Relaxed structures: amorphous Ni67Ta23Co5W5

A learned potential made each cell by melting and quenching, and DFT then relaxed it at 0 K.

A cell of the glass, with its volume free (5 Co, 67 Ni, 23 Ta and 5 W atoms), relaxed in r2SCAN:
100
Lattice="10.7591 0 0 0 10.7591 0 0 0 10.7591" pbc="T T T"
Ni 3.357 8.065 0.017
Ni 8.244 4.653 0.061
Ni 0.112 0.76 0.17
Ni 9.488 2.672 0.409
Ta 1.59 9.675 0.356
Ni 10.663 4.944 0.519
Ni 6.211 1.779 0.565
Ta 2.167 5.972 0.665
Ni 5.658 8.083 0.759
Ni 0.038 7.594 0.987
Ta 8.142 8.432 1.276
Ta 4.171 3.704 1.444
Ni 2.201 1.356 1.499
Ni 6.43 10.278 1.606
Co 4.323 0.841 1.66
Ta 6.547 5.863 1.794
Ni 9.947 10.107 1.777
Ni 7.182 3.454 1.86
Ni 9.063 6.211 1.992
Ni 1.615 3.738 2.143
Ni 4.218 6.715 2.234
W 3.951 9.34 2.171
Ni 2.042 7.835 2.444
Ni 0.049 1.665 2.497
Ta 8.195 1.15 2.612
Ta 9.662 3.813 2.562
Ni 0.616 5.847 2.766
Ni 1.41 10.187 2.829
Ni 5.704 1.994 3.009
Ni 5.988 8.291 3.13
W 10.437 8.214 3.309
Ni 3.236 2.622 3.484
Ni 5.434 4.338 3.472
Ni 8.055 9.538 3.492
Ni 7.834 4.86 3.798
Ta 2.937 5.329 3.777
Ni 7.98 7.219 3.895
Ni 3.352 0.247 3.96
Ni 10.175 10.576 4.103
Ta 5.794 10.576 4.264
Ni 0.71 3.802 4.362
Ni 3.622 8.361 4.416
Ni 5.23 6.543 4.546
Ni 1.278 1.338 4.553
Ni 9.562 2.192 4.63
Ta 10.036 5.888 4.84
Ni 1.457 7.186 4.815
Ta 7.07 2.775 4.991
Ni 8.185 0.298 5.285
Ni 4.679 1.943 5.296
Ta 1.59 9.679 5.399
Ni 6.79 8.643 5.563
Ta 9.343 8.622 5.745
Ni 5.017 4.399 5.754
Ta 2.619 3.157 5.877
Ta 7.125 5.886 5.991
Ni 9.033 4.114 6.118
Ni 3.168 5.902 6.213
Ni 4.012 10.274 6.16
Co 10.332 0.3 6.415
Ni 0.206 2.559 6.533
Ni 6.378 0.855 6.615
Ni 0.905 4.895 6.598
W 4.582 7.835 6.735
Ni 1.976 0.875 6.954
Ni 8.507 2.005 7.078
Ta 1.243 7.334 7.244
Ni 9.582 6.207 7.263
Co 6.269 3.161 7.443
Ni 3.95 3.983 7.804
Ni 5.715 9.73 7.821
Ta 4.204 1.439 7.851
Ni 5.471 5.749 7.943
W 7.383 7.695 7.905
Ta 8.37 10.479 7.985
Ni 0.806 9.856 8.086
Ni 9.838 8.347 8.165
Ni 1.806 2.988 8.282
Ni 7.777 4.994 8.364
Ni 3.135 9.22 8.381
Ta 9.987 3.846 8.543
Ni 10.412 1.385 8.731
Ni 3.184 6.616 8.695
Co 6.312 1.021 9.044
Ni 1.05 5.39 9.042
Ni 5.142 7.888 9.171
Ni 2.151 0.705 9.413
Ni 7.965 2.63 9.368
Co 1.162 7.793 9.614
Ni 3.177 4.367 9.842
Ta 5.893 3.94 9.865
Ta 9.477 6.612 9.856
Ni 7.087 9.25 9.89
Ni 6.933 6.556 10.079
Ni 9.859 9.342 10.223
Ta 4.697 10.312 10.235
Ni 3.943 2.084 10.291
Ta 1.291 2.929 10.639
W 8.358 0.522 10.68
Ni 4.683 5.992 10.7

A cell of the glass, with its volume free (5 Co, 67 Ni, 23 Ta and 5 W atoms), relaxed in r2SCAN:
100
Lattice="10.7629 0 0 0 10.7629 0 0 0 10.7629" pbc="T T T"
Ni 8.015 0.454 0.011
Ni 1.343 5.216 0.125
Ni 6.485 2.489 0.225
Ta 5.124 4.664 0.312
Ni 2.639 8.511 0.254
Ta 0.432 7.576 0.494
Ni 9.949 9.791 0.537
Ni 10.089 3.956 0.643
Ta 6.756 9.072 0.65
W 3.946 1.918 0.798
Ni 1.533 0.108 0.964
Ni 4.788 7.578 1.051
Ni 6.823 6.337 1.166
Ni 7.737 4.045 1.527
Ta 3.966 10.103 1.536
Ta 1.134 2.488 1.569
Ni 9.275 6.031 1.585
Ni 2.756 6.594 1.721
Ta 8.974 1.906 1.808
Ni 3.125 4.166 1.88
Ni 8.3 10.192 2.32
Ta 6.225 0.928 2.417
Ni 5.508 3.395 2.41
Ta 0.82 5.352 2.514
Ni 1.789 9.105 2.507
Ni 7.883 7.746 2.624
Ni 10.132 8.343 2.582
Ni 5.095 5.819 2.809
Co 5.929 9.227 2.97
Ni 2.254 0.771 3.125
Ni 9.647 4.03 3.11
Ta 10.644 10.711 3.154
Ta 7.476 5.457 3.633
Ta 3.84 7.841 3.643
Ni 7.49 2.973 3.745
Ni 1.402 7.314 3.843
Ta 3.736 2.563 3.893
Ni 1.391 3.373 3.904
Ni 3.02 5.369 3.944
Ni 9.817 6.441 3.975
Ni 4.214 10.607 4.112
Ni 8.196 0.785 4.326
Ni 6.209 7.447 4.59
Ta 8.245 9.113 4.62
Ta 10.049 2.323 4.84
Ni 5.455 4.217 4.771
Ni 5.82 1.629 4.917
Ni 10.552 8.397 5.093
Ni 0.962 5.368 5.202
Ta 1.91 9.801 5.158
Ni 6.137 10.1 5.293
Ni 1.717 1.573 5.415
Ni 9.249 4.631 5.462
Ni 4.439 6.178 5.723
Ni 10.218 0.002 5.791
Ni 8.393 6.928 5.79
Ni 4.256 8.801 5.842
Ni 2.973 4.027 5.895
W 7.544 2.876 6.232
Ni 2.172 7.366 6.163
Ta 3.82 0.896 6.544
Co 7.877 0.187 6.709
Ni 0.569 3.552 6.658
Ta 6.719 5.433 6.682
Ni 5.149 2.953 6.851
Ta 10.586 6.581 7.027
Ni 9.01 8.882 7.021
Ta 6.427 8.215 7.07
Ni 0.585 9.124 7.216
Co 9.559 1.983 7.476
Ni 2.851 9.479 7.586
Ni 1.034 0.917 7.661
Ni 9.039 4.364 7.832
Ni 3.964 7.265 7.759
Ni 5.495 10.416 7.785
Ni 2.605 2.796 7.884
Ta 4.217 4.841 8.138
Ni 1.76 5.218 8.141
Ni 8.322 6.869 8.252
Ta 7.031 1.395 8.645
Ni 6.578 3.901 8.705
Ni 9.547 10.687 8.653
Ni 1.644 7.568 8.82
Ni 7.546 9.343 9.008
Ni 3.532 0.426 9.072
W 0.299 3.385 9.113
Ni 10.072 8.352 9.138
Ni 4.708 2.468 9.235
Ni 10.411 5.894 9.44
W 6.038 6.815 9.477
W 4.509 8.897 9.514
Ta 1.174 10.015 9.498
Co 8.672 2.743 9.764
Ni 1.898 1.732 9.973
Ni 3.408 6.37 10.029
Ni 2.908 3.86 10.094
Ta 8.134 5.143 10.126
Co 5.53 0.272 10.401
Ni 10.389 1.347 10.51
Ni 8.533 7.602 10.673

A cell of the glass, with its volume free (5 Co, 67 Ni, 23 Ta and 5 W atoms), relaxed in r2SCAN:
100
Lattice="10.7587 0 0 0 10.7587 0 0 0 10.7587" pbc="T T T"
Ta 9.98 5.399 0.049
Ni 8.065 3.62 0.052
Ni 1.57 4.624 0.199
Ni 8.631 10.171 0.174
Ni 1.706 0.397 0.4
Ni 7.125 5.866 0.596
Ni 5.815 2.963 0.662
Ni 0.886 7.174 0.686
Ta 5.086 7.683 0.847
Ni 10.318 1.068 1.028
Ni 0.12 9.448 1.037
Ni 4.418 10.126 1.089
Ta 8.624 7.803 1.19
Ta 3.635 1.712 1.282
Ni 7.983 1.698 1.531
Ni 4.978 5.285 1.486
Ni 2.418 9.142 1.73
Ni 6.758 9.511 1.688
Ni 1.235 2.611 1.8
Ni 9.661 3.618 1.949
Ni 2.927 6.836 2.154
Ni 5.819 1.09 2.308
W 2.817 4.36 2.349
Ni 0.577 5.328 2.401
Ta 7.198 4.145 2.482
Ta 9.148 10.387 2.583
Co 9.008 5.926 2.71
Ni 6.652 6.903 2.73
Ta 1.363 0.271 3.023
Ni 4.879 3.27 2.979
Ta 0.242 7.76 3.078
Ni 4.686 8.538 3.09
Ni 10.069 1.786 3.398
Ni 3.79 10.723 3.496
Ni 8.15 8.436 3.743
Ni 2.846 2.205 3.835
Ni 7.543 1.971 3.947
Ta 4.734 5.874 3.93
Ni 2.475 8.493 3.938
Ta 6.394 10.316 4.079
Ni 8.984 3.972 4.322
Ni 2.173 5.914 4.258
Ta 0.896 3.61 4.495
Ni 0.104 9.715 4.69
Ni 5.162 1.704 4.789
Ni 10.37 5.873 4.753
Ni 8.793 10.734 4.848
Co 6.117 4.008 4.857
Ta 7.794 6.175 5.024
Ni 5.914 7.796 4.997
Ni 0.911 1.218 5.447
Ni 3.528 4.079 5.425
Ni 0.977 7.563 5.581
Ni 9.44 1.986 5.666
Ni 9.421 8.059 5.691
Co 4.696 9.805 5.736
Ni 2.27 9.994 5.669
Ta 3.409 7.559 6.03
Ni 7.202 1.217 6.222
Ni 7.389 9.468 6.169
Ta 3.356 1.402 6.434
Ta 7.77 3.641 6.538
Ni 10.258 4.085 6.498
Ni 1.531 5.448 6.574
Ni 5.191 5.678 6.595
Ni 9.828 10.467 6.939
Ni 5.302 3.105 6.972
Co 1.682 3.03 7.051
Ni 7.361 5.935 7.495
W 10.031 6.27 7.517
Ta 5.895 8.138 7.535
Ta 0.821 8.831 7.572
W 5.53 0.34 7.724
Ni 3.355 9.606 7.746
Ni 1.486 0.523 7.819
Ni 8.453 8.154 7.773
Ta 10.183 2.033 7.981
Ta 3.336 4.716 8.195
Ni 3.544 7.286 8.402
Ni 7.175 2.227 8.476
W 7.919 10.486 8.483
Ni 8.897 4.197 8.668
Ni 0.597 4.369 8.671
Ni 1.268 6.619 9.035
Ni 4.688 2.333 9.13
Ta 6.243 4.315 9.267
Ni 5.489 6.54 9.436
Ta 2.081 2.381 9.538
Co 8.274 6.49 9.468
Ni 4.901 9.176 9.543
Ni 10.607 10.677 9.521
Ni 3.577 0.344 9.671
W 10.027 8.277 9.684
Ni 7.155 8.534 9.948
Ni 8.769 1.532 9.988
Ta 2.314 8.863 10.052
Ni 10.516 3 10.45
Ta 6.206 0.574 10.555
Ni 3.83 3.958 10.61
Ni 3.241 6.297 10.567

A cell of the glass, with its volume free (5 Co, 67 Ni, 23 Ta and 5 W atoms), relaxed in r2SCAN:
100
Lattice="10.7604 0 0 0 10.7604 0 0 0 10.7604" pbc="T T T"
Ni 7.832 3.87 0.047
Ni 3.248 5.617 0.055
Ni 3.01 7.966 0.075
Ni 8.221 1.452 0.24
Ni 8.958 9.889 0.234
Ni 1.617 0.889 0.437
Ni 6.05 0.12 0.463
Ni 0.536 9.338 0.635
Ta 5.487 4.552 0.676
Ni 9.913 5.21 0.719
Ni 5.321 7.078 0.655
Ni 7.208 8.425 0.705
Ni 4.584 1.959 1.187
Ta 3.518 10.142 1.321
Ta 10.236 0.924 1.542
Ni 0.91 3.213 1.543
W 1.329 5.667 1.65
Ta 7.736 6.007 1.777
W 6.825 2.377 2
Ni 9.176 3.225 1.953
Ni 3.435 4.158 2.091
Ni 5.522 8.937 2.194
Co 1.702 8.138 2.289
Ni 2.657 1.8 2.487
Ta 3.712 6.774 2.483
Ta 10.104 7.381 2.489
W 7.486 10.609 2.461
Ni 1.408 10.456 2.716
Ni 9.839 9.719 2.962
Ni 4.973 0.443 3.09
Co 5.908 4.944 3.148
Ni 7.788 8.321 3.234
Ni 10.081 4.97 3.298
Ni 0.52 1.921 3.632
Ni 8.993 1.501 3.704
Ni 3.653 9.098 3.709
Ta 4.755 2.788 3.788
Ta 1.705 3.962 3.962
Ni 5.613 7.203 4.013
Ni 7.995 6.221 4.221
Ni 1.23 6.528 4.215
Ta 7.87 3.687 4.273
Ni 3.925 5.167 4.474
Ta 2.621 0.634 4.685
Co 6.845 1.319 4.681
Ni 1.582 8.878 4.719
Ta 5.844 9.542 4.823
Ni 8.401 10.142 4.801
Ni 10.706 0.054 4.875
Ni 10.07 8.303 5.145
Ni 10.24 3.444 5.293
Ta 3.469 7.278 5.744
Ni 4.853 0.994 5.834
Ni 3.25 2.939 5.797
Ta 9.882 5.875 5.768
Ni 5.833 3.361 5.942
Ta 6.234 5.773 5.918
Ni 7.806 8.044 5.917
Co 1.989 5.099 6.101
Ni 1.023 1.877 6.238
Co 3.636 9.65 6.231
Ta 9.039 1.444 6.364
Ni 8.261 4.001 6.765
Ni 1.199 7.473 6.79
Ni 7.094 10.318 6.786
Ta 0.979 10.011 6.86
Ni 4.236 4.88 6.966
Ni 5.62 8.248 7.106
Ni 9.302 9.741 7.156
Ni 6.719 1.81 7.349
Ni 2.889 0.863 7.382
Ni 7.557 6.456 7.72
Ni 0.511 5.414 7.826
Ni 9.727 7.344 7.827
Ni 4.493 2.442 7.879
Ni 10.504 3.131 7.851
Ni 2.237 3.597 7.934
W 5.066 10.581 8.044
Ni 3.328 8.292 8.182
Ni 2.691 5.983 8.434
Ni 6.581 4.333 8.485
Ni 8.37 2.564 8.794
Ni 1.394 1.676 8.929
Ta 5.072 6.593 8.907
Ta 7.65 8.609 8.889
Ta 9.189 5.037 9.018
Ni 7.481 0.261 9.12
Ni 10.523 9.047 9.109
Ta 10.008 0.635 9.163
Ni 4.32 4.237 9.209
Ta 2.118 9.914 9.456
W 6.033 2.232 9.804
Ni 3.843 0.849 9.919
Ni 0.982 4.483 9.953
Ta 0.87 6.976 9.96
Ni 5.002 9.096 9.958
Ni 7.227 6.203 10.108
Ni 10.199 2.8 10.41
Ta 2.796 3.042 10.631
Ni 9.301 7.447 10.635

A cell of the glass, with its volume free (5 Co, 67 Ni, 23 Ta and 5 W atoms), relaxed in r2SCAN:
100
Lattice="10.774 0 0 0 10.774 0 0 0 10.774" pbc="T T T"
Ta 2.027 5.687 0.044
Ni 2.676 1.306 0.232
Ni 10.247 5.613 0.209
Ni 6.19 8.724 0.333
Ni 0.648 7.71 0.381
Ta 5.516 4.369 0.458
Ni 10.262 9.831 0.529
Ni 7.541 2.795 0.645
Ta 8.595 7.762 0.668
Co 6.407 0.812 0.842
Co 2.032 9.768 0.822
Ni 7.895 5.247 1.005
W 4.36 10.296 0.974
Ta 4.785 7.017 1.315
Ni 4.471 2.294 1.546
Ta 9.894 3.536 1.58
Ta 0.469 0.847 1.748
Ni 1.952 2.994 1.764
Ni 3.599 4.767 2.04
Ni 8.569 1.092 2.068
Ni 2.437 7.059 2.107
Co 7.249 9.854 2.139
Ni 1.03 5.119 2.295
Ni 10.015 6.719 2.442
Ni 0.713 8.787 2.429
Ni 2.819 0.787 2.645
Ni 7.174 7.325 2.569
Ni 5.997 5.218 2.747
Ni 5.337 8.849 2.858
Ni 5.166 0.545 3.122
Ta 6.572 2.644 3.087
Ta 9.314 9.311 3.24
Ta 2.99 9.067 3.535
Ta 8.377 5.263 3.56
Ni 9.024 2.919 3.835
Ni 3.713 2.745 3.857
Ni 4.541 6.755 3.908
Ta 0.936 2.535 3.999
Ni 1.091 10.622 4.012
Ni 9.726 0.74 4.089
Ni 1.062 7.128 4.094
Ni 7.331 0.262 4.249
Ta 2.674 5.099 4.308
Ni 10.719 4.964 4.401
Ni 7.115 8.678 4.57
Ni 5.137 4.469 4.779
Ni 9.592 7.4 4.828
Ni 6.719 6.307 4.959
Ni 4.943 9.894 4.992
Ta 3.07 0.796 5.333
Ni 5.669 1.62 5.298
Ni 7.308 3.712 5.436
Ni 2.882 7.508 5.587
Ni 9.038 9.742 5.796
Ta 0.936 9.137 5.914
Ni 0.22 0.947 6
Ni 10.067 3.346 5.973
Ta 8.403 1.479 6.154
Ni 5.192 7.749 6.245
Ni 4.084 3.028 6.348
W 1.743 3.406 6.366
W 8.902 5.568 6.364
W 0.947 6.035 6.459
Ni 3.678 5.496 6.674
W 7.686 7.817 6.789
Ta 6.463 10.244 6.888
Ni 3.409 9.4 6.964
Ta 6.146 5.268 7.22
Ni 10.124 7.863 7.198
Ni 6.235 2.486 7.441
Ni 4.43 0.789 7.508
Ni 1.791 0.308 7.572
Ni 8.379 3.567 7.644
Ni 2.621 7.236 8.034
Ni 10.585 4.519 8.14
Ni 9.748 10.471 8.079
Ta 10.593 2.099 8.242
Ni 4.47 3.874 8.484
Ni 2.175 4.74 8.505
Ni 2.539 2.253 8.658
Ta 4.973 8.126 8.662
Ta 7.778 1.35 9.016
Ta 8.645 6.028 8.998
Ni 0.48 6.59 8.984
Ni 7.419 8.622 9.025
Ta 1.253 9.067 8.996
Co 6.862 3.956 9.36
Ni 9.701 8.415 9.415
Ni 3.399 10.365 9.354
Ni 5.886 10.407 9.448
Ni 4.151 5.913 9.515
Ni 0.875 0.55 9.847
Ta 4.891 1.843 9.781
Co 9.107 3.687 9.922
Ni 6.448 6.51 9.997
Ni 0.76 3.228 10.37
Ni 3.221 3.595 10.548
Ni 3.156 8.017 10.468
Ni 8.14 10.264 10.646
Ni 9.636 1.446 10.676

A cell of the glass, with its volume free (5 Co, 67 Ni, 23 Ta and 5 W atoms), relaxed in r2SCAN:
100
Lattice="10.7713 0 0 0 10.7713 0 0 0 10.7713" pbc="T T T"
Ni 5.575 6.439 0.18
Ni 4.695 2.619 0.387
Ta 8.685 5.114 0.564
Ni 3.386 7.435 0.759
Ta 9.055 0.705 0.957
Ta 3.343 4.942 1.147
Ni 4.947 9.266 1.15
Ni 9.519 7.385 1.221
Ni 7.772 2.756 1.307
W 0.831 6.086 1.271
Ni 2.113 2.798 1.408
Ta 7.311 8.878 1.383
Ta 3.446 0.617 1.487
Ni 6.309 0.622 1.452
Ta 10.422 3.322 1.902
Co 7.284 6.503 1.889
Ta 1.62 8.984 1.909
Ni 9.942 9.51 1.934
Ta 5.948 4.28 1.997
Ni 0.687 0.72 2.084
Ni 4.95 6.617 2.603
Ni 4.296 2.559 2.907
Ni 9.676 5.692 2.939
Ni 2.573 6.755 3.043
Ni 3.82 8.832 3.036
Ni 1.446 4.656 3.208
Ni 8.098 3.964 3.33
Ni 7.987 10.344 3.316
Ni 0.159 7.611 3.396
Ni 8.598 7.952 3.399
Ni 4.99 0.075 3.49
Ni 9.413 1.794 3.562
Ni 2.482 0.01 3.693
Ta 6.813 1.71 3.703
Ni 6.255 8.556 3.731
W 1.411 2.217 3.876
Ta 6.993 6.036 4.213
Ta 10.496 10.293 4.231
Ta 3.756 4.691 4.272
Ni 1.946 8.646 4.532
Ni 10.319 4.065 4.616
Ni 5.931 3.678 4.809
Ta 4.291 7.464 5.017
Ta 1.315 6.251 5.249
Ni 9.498 6.489 5.242
Ta 3.875 1.689 5.297
Ni 3.899 9.875 5.442
Ni 8.312 0.665 5.478
Ni 8.608 9.045 5.463
Ni 8.276 3.123 5.609
Ni 6.33 10.029 5.642
Ni 1.846 3.785 5.656
W 10.52 1.906 5.978
Ni 0.071 8.351 6.025
Ni 6.88 7.635 6.079
W 1.608 10.641 6.121
Ni 6.161 1.693 6.244
Ni 5.458 5.585 6.214
Ni 7.806 5.445 6.503
Ni 4.188 3.663 6.79
Ni 2.485 8.331 6.883
Ni 9.927 10.473 6.95
Ta 10.087 4.627 7.101
W 3.296 6.002 7.237
Ni 5.021 8.613 7.26
Ni 2.357 2.063 7.353
Ni 8.336 1.726 7.636
Ni 9.095 7.27 7.581
Ta 6.676 3.648 7.67
Ni 0.903 6.539 7.828
Ni 1.822 4.276 7.916
Ta 7.831 9.341 7.869
Ni 6.027 0.174 7.982
Ta 3.52 10.507 8.066
Co 10.673 2.541 8.313
Ta 6.219 6.593 8.41
Ta 0.382 8.94 8.44
Ni 0.968 0.529 8.504
Ni 4.597 2.197 8.664
Ni 8.419 5.273 8.865
Ni 3.498 7.764 9.015
Ni 4.574 4.785 9.052
Ni 9.445 0.487 9.28
Ni 5.583 8.693 9.659
Co 8.981 3.003 9.845
Ni 2.449 5.828 9.781
Ni 10.168 6.683 9.768
Ta 6.84 1.767 9.892
Ni 2.761 3.424 9.858
Ni 2.642 1.194 10
Ta 0.423 4.358 9.973
Ni 7.805 7.393 10.081
Ni 7.315 10.205 10.117
Co 4.908 0.224 10.189
Ni 6.593 4.253 10.227
Ni 9.437 9.057 10.285
Ni 1.329 7.886 10.412
Ni 2.968 9.595 10.457
Co 0.377 1.898 10.644
Ni 0.652 10.302 10.693
